Relaxed structures: amorphous SiO2/HfO2 with an oxide layer of 50% Ti and 50% Y

Each slab has the added oxide between SiO2 below and HfO2 above. Learned potentials melted, quenched and relaxed it. DFT then relaxed only its middle, for up to 12 steps.

A slab (Hf24O110Si24Ti4Y4), relaxed in r2SCAN:
166
Lattice="10.5 0 0 0 10.5 0 0 0 30" pbc="T T F"
O 2.996 5.014 5.438
O 5.366 3.873 5.838
O 5.246 6.572 5.778
Si 4.455 5.193 6.14
O 0.257 4.085 6.402
O 7.318 8.254 6.373
Si 1.819 4.564 6.505
O 7.016 1.911 6.577
O 10.146 8.079 6.727
Si 5.887 7.631 6.863
O 3.101 0.407 6.959
O 2.465 3.141 7.026
Si 5.922 2.995 7.098
O 4.772 8.794 7.116
O 1.563 6.036 7.169
Si 8.675 8.676 7.211
O 8.685 10.321 7.259
O 2.119 8.527 7.545
Si 8.118 1.306 7.611
Si 0.922 7.451 7.608
Si 3.167 1.871 7.707
O 9.255 2.443 7.722
Si 3.418 9.474 7.692
O 4.248 5.209 7.798
O 4.739 2.2 7.855
Si 10.026 3.853 7.855
O 6.521 4.073 8.189
O 6.17 6.789 8.236
O 9.201 5.213 8.256
O 8.483 7.932 8.636
Si 5.619 5.339 8.709
O 7.323 1.287 9.026
O 0.644 3.569 9.009
O 0.328 7.123 9.101
O 2.486 1.594 9.162
Si 9.276 6.598 9.155
O 3.622 9.763 9.294
Si 2.675 0.3 10.092
O 5.217 5.18 10.22
O 9.108 10.424 10.408
Si 7.718 0.802 10.544
Si 1.202 4.049 10.505
O 1.27 10.157 10.513
O 1.938 5.513 10.64
O 8.598 6.276 10.607
O 2.331 3.088 11.163
O 6.535 10.462 11.215
O 3.622 0.793 11.348
O 3.712 7.75 11.3
O 8.199 2.14 11.406
O 10.362 3.802 11.396
Si 10.393 10.326 11.382
Si 2.841 6.453 11.7
Si 5.211 4.689 11.757
O 4.879 3.096 11.93
Si 3.449 2.322 11.992
Si 9.595 2.567 12.133
Si 7.966 6.139 12.095
O 0.041 1.25 12.169
O 6.704 5.093 12.241
Y 5.064 9.275 12.153
O 3.95 5.454 12.425
O 10.237 9.11 12.426
O 7.437 7.572 12.681
O 1.778 6.857 12.862
O 9.088 5.609 13.113
O 2.35 9.757 13.3
O 2.885 1.994 13.481
Ti 1.078 8.412 13.49
O 9.37 3.06 13.661
O 4.596 0.115 13.988
Si 3.007 0.496 14.108
O 5.44 7.519 14.228
Si 9.099 4.516 14.311
Si 7.079 7.902 14.279
O 7.003 9.515 14.354
O 4.749 4.426 14.725
O 7.657 4.457 15.089
Ti 4.682 6.122 15.223
O 0.898 8.276 15.207
O 10.114 5.016 15.463
O 7.882 7.207 15.45
Hf 5.912 0.11 15.592
O 2.467 0.483 15.632
O 7.108 1.793 15.68
O 3.045 6.456 15.792
Hf 6.057 3.53 15.94
O 4.67 1.984 16.308
Y 1.418 5.071 16.662
Y 2.446 8.54 16.685
O 5.716 5.836 16.789
O 4.583 9.657 16.817
Y 8.269 5.671 16.975
Ti 3.094 1.533 17.07
O 2.119 2.984 17.232
O 6.968 10.315 17.341
O 9.624 2.595 17.453
Hf 7.881 1.732 17.609
O 7.069 3.656 17.652
O 1.157 9.944 17.754
O 1.671 6.885 17.99
O 10.087 5.07 18.203
O 3.833 0.828 18.738
Hf 5.54 10.064 18.747
O 4.12 4.75 18.796
Hf 5.378 6.262 18.817
O 9.219 0.579 18.901
O 4.485 8.064 18.881
O 7.322 6.659 19.088
O 9.902 8.139 19.104
Hf 10.483 2.874 19.192
Ti 0.277 9.938 19.219
O 6.654 1.37 19.325
Hf 0.442 6.318 19.504
O 1.175 1.34 19.73
O 1.331 4.25 19.812
O 6.978 9.417 20.128
O 1.821 9.431 20.316
Hf 8.378 7.93 20.435
Hf 3.158 4.596 20.502
Hf 8.111 0.759 20.583
Hf 2.937 0.903 20.554
Hf 3.242 8.043 20.578
O 2.032 6.458 20.735
O 9.294 2.524 20.752
O 4.56 6.271 20.9
O 3.816 2.707 20.967
O 9.555 6.369 21.008
O 4.311 9.846 20.965
O 9.452 9.728 21.052
O 8.305 1.008 22.649
O 8.319 7.996 22.645
O 3.054 1.007 22.66
O 3.055 4.486 22.658
O 8.306 4.485 22.65
O 3.067 7.996 22.655
O 0.346 7.994 22.846
O 5.594 7.995 22.843
O 0.335 0.998 22.855
O 5.583 0.998 22.854
O 0.335 4.491 22.856
O 5.584 4.491 22.854
Hf 4.467 2.745 23.146
Hf 9.719 2.744 23.139
Hf 4.479 6.244 23.136
Hf 9.731 6.242 23.132
Hf 4.478 9.745 23.138
Hf 9.731 9.745 23.13
Hf 1.809 0.996 24.246
Hf 7.062 0.997 24.238
Hf 1.81 4.491 24.245
Hf 7.062 4.491 24.238
Hf 1.816 7.993 24.239
Hf 7.068 7.994 24.23
O 3.105 2.747 24.627
O 8.355 2.746 24.618
O 3.113 6.243 24.609
O 8.363 6.243 24.601
O 3.112 9.747 24.61
O 8.364 9.748 24.599
O 0.661 2.744 24.669
O 5.914 2.746 24.667
O 0.672 6.247 24.663
O 5.923 6.249 24.659
O 0.671 9.741 24.662
O 5.924 9.742 24.66

A slab (Hf24O110Si24Ti4Y4), relaxed in r2SCAN:
166
Lattice="10.5 0 0 0 10.5 0 0 0 29" pbc="T T F"
O 10.183 8.895 5.159
O 0.717 1.18 5.382
O 9.416 6.224 5.43
O 10.373 3.712 5.508
O 7.665 4.291 5.779
O 4.187 0.811 5.877
O 5.076 3.48 5.922
Si 9.2 7.764 5.925
Si 0.645 10.102 5.854
O 7.568 8.087 5.979
O 2.205 9.547 6.01
O 2.51 2.918 6.059
Si 9.216 4.729 6.084
Si 0.905 2.618 6.185
O 4.89 8.663 6.332
Si 3.995 2.358 6.451
Si 6.223 4.49 6.527
O 5.842 6.102 6.489
Si 3.746 9.859 6.55
Si 6.169 7.696 6.787
O 10.27 10.38 7.187
O 9.73 7.758 7.46
O 9.373 4.705 7.714
O 0.59 2.769 7.805
O 4.166 2.169 8.071
O 6.368 3.982 8.055
Si 9.988 9.17 8.201
O 3.679 10.112 8.17
O 6.127 0.39 8.352
O 6.428 7.874 8.411
O 8.533 1.777 8.56
Si 10.389 3.931 8.726
Si 4.596 0.791 8.833
O 0.977 9.071 8.821
O 8.571 9.499 8.878
Si 7.731 0.516 9.005
Si 6.167 4.297 9.595
O 4.565 4.546 9.693
Si 6.438 7.279 9.898
O 6.841 5.708 9.969
O 10.111 4.005 10.26
O 2.037 4.317 10.317
O 4.287 0.974 10.383
O 4.97 7.59 10.493
Si 1.095 8.847 10.468
O 7.431 0.609 10.661
O 6.664 3.177 10.663
O 2.344 7.858 10.698
O 7.549 7.944 10.832
Si 3.544 4.49 10.903
O 10.194 8.192 10.975
Si 0.871 3.745 11.322
O 1.095 2.167 11.457
Si 3.698 7.397 11.452
O 1.244 10.133 11.453
Si 7.079 1.871 11.563
Si 4.267 1.659 11.83
O 3.892 3.226 11.832
O 3.593 5.812 11.805
Si 8.834 7.817 11.773
Si 1.545 0.916 12.385
O 9.075 6.363 12.419
O 5.737 1.516 12.486
O 3.161 0.899 12.704
O 8.181 2.197 12.718
O 0.709 4.54 12.665
O 3.866 8.167 12.836
O 8.448 8.831 13.009
O 5.878 9.528 13.724
O 0.946 1.117 13.864
Hf 10.027 5.551 13.94
Si 7.245 8.749 14.076
Si 8.118 2.647 14.291
O 8.864 4.062 14.441
O 2.818 3.382 14.489
Ti 4.477 8.012 14.548
O 6.678 7.276 14.597
O 6.557 2.847 14.751
O 4.167 6.212 14.806
O 9.496 7.179 15.05
Y 6.044 5.003 15.137
O 1.271 5.913 15.12
Y 5.789 0.669 15.211
O 8.686 1.486 15.286
O 2.88 8.59 15.271
Hf 1.929 1.743 15.499
Ti 2.733 4.785 15.505
O 7.736 9.516 15.467
Y 0.782 8.097 15.823
O 3.739 0.932 15.861
O 5.159 9.094 16.203
O 1.249 10.438 16.282
O 4.344 4.432 16.534
O 7.559 5.303 16.557
Y 8.026 7.473 16.633
Ti 8.517 0.334 16.728
O 1.54 3.496 16.671
Hf 3.422 9.622 16.974
O 9.605 9.149 17.246
O 6.921 0.883 17.421
O 1.896 8.404 17.73
O 9.738 1.096 17.93
O 9.862 6.436 17.871
O 2.55 5.829 17.967
O 9.389 3.806 18.159
Hf 0.707 4.713 18.218
O 5.901 6.157 18.189
O 2.531 0.519 18.277
Ti 4.359 4.839 18.33
Hf 0.652 10.101 18.341
O 5.87 3.538 18.458
Hf 7.561 4.666 18.497
O 7.648 8.196 18.907
O 4.188 8.53 18.932
O 3.44 3.574 19.158
Hf 2.434 7.294 19.427
Hf 6.3 1.755 19.484
Hf 9.545 2.242 19.603
O 0.88 3.24 19.567
Hf 9.467 7.404 19.574
Hf 5.819 7.543 19.561
Hf 2.568 1.927 19.657
O 0.591 8.59 19.756
O 7.765 3.156 19.918
O 4.451 1.028 20.032
O 7.936 5.936 20.047
O 0.795 5.989 19.978
O 4.206 6.123 20.032
O 7.886 0.682 20.058
O 0.713 0.787 20.066
O 2.559 1.945 21.683
O 6.059 1.942 21.683
O 9.565 1.947 21.685
O 2.558 7.194 21.681
O 6.062 7.191 21.679
O 9.57 7.197 21.682
O 2.556 4.667 21.88
O 6.058 4.665 21.876
O 9.559 4.668 21.876
O 2.56 9.918 21.883
O 6.059 9.915 21.877
O 9.561 9.918 21.881
Hf 0.81 0.533 22.169
Hf 4.309 0.531 22.168
Hf 7.809 0.529 22.168
Hf 0.808 5.784 22.165
Hf 4.307 5.779 22.162
Hf 7.808 5.78 22.164
Hf 2.555 3.194 23.268
Hf 6.056 3.193 23.268
Hf 9.559 3.196 23.268
Hf 2.56 8.443 23.268
Hf 6.059 8.441 23.266
Hf 9.562 8.445 23.27
O 0.809 1.903 23.641
O 4.307 1.898 23.641
O 7.805 1.898 23.639
O 4.31 7.146 23.635
O 7.81 7.148 23.635
O 0.809 7.151 23.642
O 0.805 4.345 23.695
O 4.307 4.339 23.689
O 7.807 4.34 23.691
O 0.811 9.593 23.698
O 4.311 9.588 23.693
O 7.808 9.589 23.694

A slab (Hf24O110Si24Ti4Y4), relaxed in r2SCAN:
166
Lattice="10.5 0 0 0 10.5 0 0 0 29" pbc="T T F"
O 1.71 0.561 5.188
O 2.025 3.406 5.316
O 8.828 3.955 5.627
O 2.77 6.049 5.578
O 9.518 6.581 5.568
O 4.935 7.755 5.691
O 2.35 8.626 5.696
O 10.242 9.147 5.662
Si 1.447 2 5.909
O 10.325 1.927 6.032
Si 1.227 9.735 6.031
O 7.623 1.511 6.137
Si 3.375 7.465 6.146
O 7.717 8.217 6.242
Si 2.111 4.739 6.292
Si 8.882 2.516 6.404
Si 9.522 5.212 6.41
Si 9.323 7.994 6.35
Si 6.15 8.318 6.662
O 0.576 4.932 6.79
O 5.924 9.937 6.755
Si 6.875 0.625 7.303
O 2.175 1.933 7.366
O 3.033 4.495 7.587
O 1.116 10.161 7.621
O 8.635 5.38 7.778
O 3.365 7.484 7.772
O 9.944 7.774 7.856
O 8.842 2.826 8.001
O 5.944 7.46 8.042
O 8.086 10.448 8.148
O 5.98 1.523 8.295
Si 1.67 0.915 8.519
Si 8.258 4.146 8.753
Si 4.543 7.228 8.861
O 6.67 3.954 8.976
Si 3.349 4.441 9.139
O 3.043 0.208 9.165
Si 5.764 2.69 9.377
Si 10.206 7.932 9.435
O 4.237 3.133 9.466
O 4.247 5.763 9.524
O 1.043 1.684 9.78
O 1.913 4.113 9.806
Si 8.449 10.413 9.767
O 1.245 7.532 9.895
O 9.72 9.426 9.871
O 4.256 8.373 9.973
O 8.906 4.071 10.218
O 8.852 1.357 10.415
Si 3.51 9.771 10.398
O 9.613 6.851 10.555
O 7.199 9.864 10.639
O 6.286 2.214 10.811
Si 1.487 2.901 10.808
Si 9.105 2.768 11.148
Si 0.633 6.761 11.268
O 2.195 9.698 11.337
O 4.683 10.438 11.316
O 0.097 2.95 11.721
O 1.26 5.435 11.856
Si 6.145 10.015 11.874
O 2.502 2.916 12.056
Si 6.528 2.334 12.402
O 8.11 2.94 12.476
O 0.747 7.812 12.498
O 6.122 8.651 12.73
Si 1.481 9.234 12.712
O 6.546 0.777 12.87
O 5.444 3.406 12.936
Hf 1.692 4.217 13.44
O 0.395 10.197 13.382
O 2.709 9.109 13.806
O 6.099 6.217 13.908
O 10.258 4.807 13.981
O 3.292 5.424 13.968
Ti 4.997 4.789 14.05
Si 6.585 7.81 14.071
O 8.151 7.974 14.306
Ti 8.809 3.69 14.484
O 1.948 2.62 14.723
O 7.136 2.749 14.814
Y 2.833 0.587 14.868
Y 9.748 9.264 15.027
O 9.709 2.373 15.15
O 5.562 8.331 15.268
O 0.673 7.464 15.427
Y 2.986 7.654 15.452
O 4.965 1.093 15.592
O 4.929 4.045 15.729
O 8.591 4.913 15.843
Ti 10.419 5.819 15.816
O 0.979 0.298 16.003
O 1.278 4.723 16.035
Ti 6.063 2.478 16.144
Hf 0.762 2.605 16.408
O 7.87 9.807 16.394
O 3.463 9.589 16.455
Hf 5.583 9.847 16.631
O 3.326 6.66 17.419
O 2.403 1.84 17.546
O 6.571 1.103 17.638
O 6.694 3.605 17.596
O 9.766 6.428 17.579
O 10.024 3.731 17.692
Y 4.919 5.168 17.703
O 6.75 6.288 17.803
O 10.11 1.247 17.899
Hf 8.334 4.901 18.021
Hf 1.476 10.442 17.983
O 10.345 9.172 18.069
Hf 8.551 10.387 18.161
O 5.613 8.923 18.365
O 2.527 9.132 18.992
O 4.612 3.593 19.114
Hf 6.429 2.318 19.346
Hf 2.989 7.339 19.3
Hf 9.952 7.514 19.255
Hf 6.602 7.553 19.348
Hf 2.993 2.443 19.444
Hf 10.132 2.634 19.441
O 8.243 8.776 19.351
O 1.389 3.579 19.623
O 8.265 3.587 19.583
O 1.31 0.973 19.819
O 8.16 1.05 19.809
O 8.375 6.253 19.792
O 4.819 6.452 19.786
O 1.218 6.583 19.775
O 4.772 1.182 19.875
O 3.026 2.235 21.489
O 6.526 2.242 21.494
O 10.019 2.238 21.483
O 3.034 7.483 21.484
O 6.541 7.49 21.488
O 10.024 7.484 21.479
O 3.031 4.956 21.685
O 6.53 4.962 21.691
O 10.029 4.956 21.681
O 3.033 10.208 21.676
O 6.531 10.212 21.684
O 10.027 10.211 21.673
Hf 1.278 0.823 21.962
Hf 4.781 0.826 21.975
Hf 8.278 0.83 21.968
Hf 1.28 6.069 21.966
Hf 4.781 6.074 21.973
Hf 8.283 6.077 21.97
Hf 3.026 3.485 23.077
Hf 6.528 3.492 23.081
Hf 10.026 3.486 23.073
Hf 3.032 8.737 23.067
Hf 6.536 8.739 23.073
Hf 10.031 8.738 23.063
O 1.271 2.189 23.438
O 8.279 2.196 23.446
O 1.28 7.441 23.432
O 4.786 7.442 23.443
O 8.29 7.446 23.445
O 4.774 2.192 23.451
O 1.278 4.633 23.5
O 4.775 4.635 23.505
O 8.28 4.64 23.502
O 1.281 9.883 23.488
O 4.781 9.883 23.497
O 8.284 9.889 23.495

A slab (Hf24O110Si24Ti4Y4), relaxed in r2SCAN:
166
Lattice="10.5 0 0 0 10.5 0 0 0 29" pbc="T T F"
O 8.546 9.016 5.174
O 9.991 1.163 5.371
O 8.214 6.169 5.404
O 1.482 3.083 5.8
O 9.409 3.753 5.817
Si 7.879 7.685 5.938
Si 9.007 10.452 5.926
O 6.736 4.058 6
O 7.59 0.715 6.143
O 2.165 5.665 6.083
O 6.249 7.796 6.093
Si 10.462 2.546 6.16
Si 8.198 4.75 6.247
O 4.088 3.887 6.42
O 3.49 7.952 6.387
Si 2.477 4.132 6.568
O 5.176 10.099 6.609
Si 4.969 8.501 6.831
Si 5.566 3.624 7.049
Si 2.273 7.023 6.981
O 0.841 7.789 7.031
Si 6.334 0.602 7.161
O 9.816 9.944 7.251
O 5.664 2.043 7.361
O 8.616 7.689 7.376
O 10.492 2.224 7.743
Si 10.016 8.405 7.752
O 8.33 4.993 7.864
O 2.137 4.033 8.153
O 5.89 4.426 8.447
O 4.992 8.235 8.42
O 6.987 0.029 8.526
O 2.608 6.528 8.506
Si 7.31 4.896 9.128
Si 0.044 1.595 9.21
Si 3.605 7.711 9.282
O 0.783 0.185 9.383
O 9.821 8.116 9.376
O 2.679 9.023 9.433
O 8.984 1.498 9.623
Si 2.111 3.715 9.708
O 7.549 6.426 9.679
Si 7.572 0.738 9.848
O 0.948 2.639 10.076
O 6.422 1.81 10.259
O 3.614 3.44 10.285
Si 8.878 7.138 10.323
O 7.649 4.031 10.439
Si 1.788 9.947 10.439
O 1.69 5.009 10.538
O 3.93 7.174 10.768
O 9.901 6.019 10.914
O 2.782 0.568 11.121
O 7.796 10.365 11.19
Si 6.865 2.942 11.319
O 1.018 9.204 11.607
Si 0.742 5.588 11.66
O 8.291 7.813 11.672
Si 3.99 3.726 11.851
O 5.57 3.455 12.116
Si 3.352 6.762 12.244
O 7.873 2.25 12.415
O 3.78 5.205 12.431
O 1.675 6.739 12.371
Si 2.549 1.186 12.602
Si 7.751 0.594 12.652
O 3.026 2.745 12.693
O 0.368 4.616 12.939
O 0.981 1.108 13.035
Si 8.022 7.135 13.135
O 6.296 0.317 13.32
O 7.702 5.587 13.335
O 3.861 7.654 13.459
O 8.958 0.163 13.607
Y 0.3 9.397 13.607
O 3.386 0.416 13.742
O 6.828 8.042 13.764
O 9.536 7.389 13.851
Y 10.394 2.603 14.203
Ti 10.443 5.817 14.41
Ti 5.836 9.401 14.365
Y 7.249 4.364 15.106
O 9.483 4.594 15.182
O 8.471 2.103 15.287
O 1.299 6.069 15.503
O 1.789 9.196 15.497
Y 3.291 7.462 15.573
O 4.471 9.347 15.649
Hf 3.144 0.59 15.71
O 1.411 2.002 15.693
O 9.725 9.504 15.707
O 6.991 9.775 15.76
O 5.863 5.743 15.902
Ti 8.548 0.432 15.956
O 4.673 1.602 16.389
Hf 0.511 9.366 17.201
O 9.994 0.782 17.319
O 7.412 3.948 17.464
O 2.321 7.246 17.536
O 2.12 0.363 17.574
O 10.181 3.945 17.596
O 2.184 4.03 17.624
O 7.523 7.402 17.599
O 10.29 7.502 17.591
O 7.558 0.611 17.668
Hf 0.898 2.356 17.743
O 4.977 3.942 17.742
Hf 6.392 9.155 17.723
Hf 0.858 5.707 17.85
Hf 6.069 5.747 17.891
O 4.96 7.708 17.876
Hf 5.904 2.155 17.986
O 5.051 10.464 18.437
Hf 3.515 3.989 19.131
Hf 8.707 3.98 19.071
Hf 8.829 7.519 19.103
O 9.8 9.493 19.061
Hf 3.333 0.51 19.219
Ti 8.847 0.653 19.172
Hf 3.417 7.365 19.172
O 9.882 5.721 19.299
O 4.556 2.212 19.449
O 9.877 2.15 19.359
O 4.608 5.721 19.385
O 2.057 2.204 19.508
O 7.359 2.227 19.584
O 2.07 5.74 19.583
O 7.387 5.662 19.564
O 7.305 9.136 19.551
O 2.454 9.178 19.609
O 3.287 0.456 21.246
O 3.285 3.96 21.247
O 3.287 7.459 21.246
O 8.539 0.459 21.254
O 8.536 3.962 21.254
O 8.538 7.458 21.253
O 0.759 0.464 21.445
O 6.011 0.466 21.445
O 0.757 3.963 21.443
O 6.01 3.965 21.446
O 0.76 7.463 21.444
O 6.012 7.465 21.447
Hf 1.873 2.214 21.73
Hf 7.125 2.214 21.737
Hf 1.874 5.713 21.731
Hf 7.126 5.714 21.739
Hf 1.875 9.213 21.731
Hf 7.127 9.214 21.738
Hf 4.538 0.462 22.831
Hf 9.791 0.463 22.838
Hf 4.538 3.963 22.831
Hf 9.791 3.963 22.837
Hf 4.538 7.463 22.832
Hf 9.79 7.462 22.837
O 3.243 2.211 23.201
O 8.495 2.215 23.21
O 3.245 5.714 23.202
O 8.496 5.715 23.213
O 3.245 9.211 23.204
O 8.497 9.21 23.211
O 0.436 2.214 23.258
O 5.684 2.213 23.259
O 0.438 5.712 23.257
O 5.685 5.713 23.259
O 0.437 9.214 23.257
O 5.685 9.216 23.259

A slab (Hf24O110Si24Ti4Y4), relaxed in r2SCAN:
166
Lattice="10.5 0 0 0 10.5 0 0 0 29" pbc="T T F"
O 1.194 2.421 5.107
O 9.444 0.815 5.467
O 3.773 2.955 5.532
O 1.853 4.984 5.49
O 1.628 7.661 5.585
O 5.391 8.342 5.741
Si 2.246 3.444 5.825
O 3.962 6.274 5.811
O 7.312 9.922 5.766
O 5.031 0.62 5.881
Si 0.433 1.247 5.929
O 1.341 10.381 5.886
O 9.752 8.802 6.056
Si 2.404 6.354 6.18
O 6.418 5.698 6.312
Si 0.856 8.887 6.323
Si 8.786 10.09 6.319
Si 4.861 2.137 6.439
Si 5.823 9.786 6.355
O 6.269 3.005 6.451
Si 5.295 6.881 6.455
Si 6.443 4.4 7.304
O 0.125 1.775 7.432
O 2.088 3.343 7.424
O 2.34 6.485 7.809
O 1.108 8.76 7.921
O 8.699 10.322 7.934
O 4.353 1.982 7.991
O 5.719 9.681 7.983
O 5.27 7.155 8.057
O 5.158 4.375 8.3
O 7.704 4.504 8.335
Si 0.986 2.712 8.412
Si 1.553 7.498 8.823
Si 5.941 8.342 8.912
O 0.121 3.906 9.06
Si 4.57 3.13 9.17
O 0.336 6.61 9.373
O 7.5 8.536 9.395
Si 7.935 10.151 9.358
O 1.647 1.694 9.507
O 6.575 0.453 9.773
O 3.255 3.793 9.911
Si 7.824 4.465 9.985
Si 0.111 5.172 10.049
O 2.296 8.141 10.08
O 4.996 8.398 10.191
O 8.114 2.898 10.257
O 5.464 2.591 10.413
O 8.921 0.304 10.479
O 9.118 5.247 10.567
O 3.942 0.782 10.789
O 6.665 5.274 10.818
Si 2.386 1.199 10.863
Si 5.646 0.991 11.01
O 1.234 4.906 11.201
Si 8.461 1.69 11.258
Si 2.549 3.971 11.35
O 1.617 10.391 11.445
Si 2.009 8.826 11.51
Si 5.035 8.614 11.769
O 2.163 2.473 11.918
O 7.033 1.443 12.13
O 5.652 10.069 12.097
O 9.595 2.047 12.288
Si 6.67 5.952 12.339
O 3.46 8.58 12.279
O 5.655 7.278 12.434
O 1.012 7.993 12.438
O 3.438 4.755 12.451
O 8.089 6.36 12.883
O 5.935 4.827 13.272
O 8.225 9.38 13.404
Y 9.607 7.644 13.647
Si 4.472 4.339 13.702
Y 2.642 6.954 13.785
Ti 7.383 0.278 13.861
Y 0.023 2.209 14.124
O 4.358 2.787 14.084
O 0.801 6.075 14.391
O 3.785 5.344 14.813
O 8.68 1.128 14.983
O 6.025 10.339 15.019
O 3.065 8.53 15.158
O 10.498 8.932 15.269
O 10.026 3.817 15.4
O 0.806 0.946 15.684
O 9.081 6.601 15.845
Ti 10.485 5.447 15.871
Hf 4.31 2.225 16.033
O 5.356 7.24 15.973
O 5.595 4.087 16.139
Hf 4.846 9.199 16.148
O 3.555 0.368 16.183
Hf 1.724 9.706 16.223
Ti 4.74 5.674 16.525
O 2.715 3.104 16.613
Hf 9.561 0.784 16.884
O 1.064 7.308 17.009
Hf 9.674 8.171 17.046
O 8.3 9.659 17.259
O 0.343 9.789 17.7
O 5.378 2.084 17.773
O 8.43 2.186 17.769
O 0.306 5.02 17.783
O 3.14 5.632 17.841
Y 6.92 3.744 17.935
O 3.123 8.786 17.851
O 5.749 9.369 17.954
Hf 1.687 3.584 18.242
O 5.716 5.653 18.175
O 0.446 1.997 18.28
Ti 2.235 7.239 18.431
O 8.948 7.42 18.846
Hf 7.546 9.398 19.2
O 3.346 3.537 19.458
O 8.582 4.195 19.473
Hf 9.907 5.724 19.548
Hf 4.658 1.866 19.62
Hf 9.47 2.322 19.596
Hf 4.451 5.313 19.618
Hf 4.511 9.093 19.553
O 3.462 0.348 19.686
O 8.832 0.417 19.69
O 3.684 7.227 19.81
O 1.04 7.038 19.856
O 6.116 0.296 20.03
O 5.891 3.771 20.002
O 6.329 7.92 20.029
O 0.664 3.933 20.06
O 4.913 2.151 21.655
O 10.164 2.153 21.654
O 4.912 5.654 21.654
O 10.162 5.655 21.652
O 4.912 9.152 21.653
O 10.163 9.155 21.652
O 2.192 2.146 21.85
O 2.191 5.644 21.849
O 2.191 9.146 21.849
O 7.441 9.146 21.849
O 7.441 2.147 21.851
O 7.441 5.645 21.852
Hf 1.078 0.396 22.138
Hf 6.328 0.395 22.137
Hf 1.078 3.896 22.138
Hf 6.328 3.897 22.139
Hf 1.079 7.396 22.136
Hf 6.328 7.396 22.138
Hf 3.664 2.145 23.24
Hf 8.915 2.146 23.239
Hf 3.663 5.645 23.239
Hf 8.915 5.646 23.238
Hf 3.664 9.144 23.238
Hf 8.914 9.146 23.238
O 4.96 0.397 23.61
O 10.21 0.401 23.611
O 4.959 3.9 23.61
O 10.21 3.901 23.608
O 4.959 7.4 23.611
O 10.21 7.401 23.608
O 2.519 0.395 23.664
O 7.769 0.396 23.662
O 2.518 3.894 23.664
O 7.769 3.896 23.666
O 2.519 7.394 23.662
O 7.769 7.396 23.663
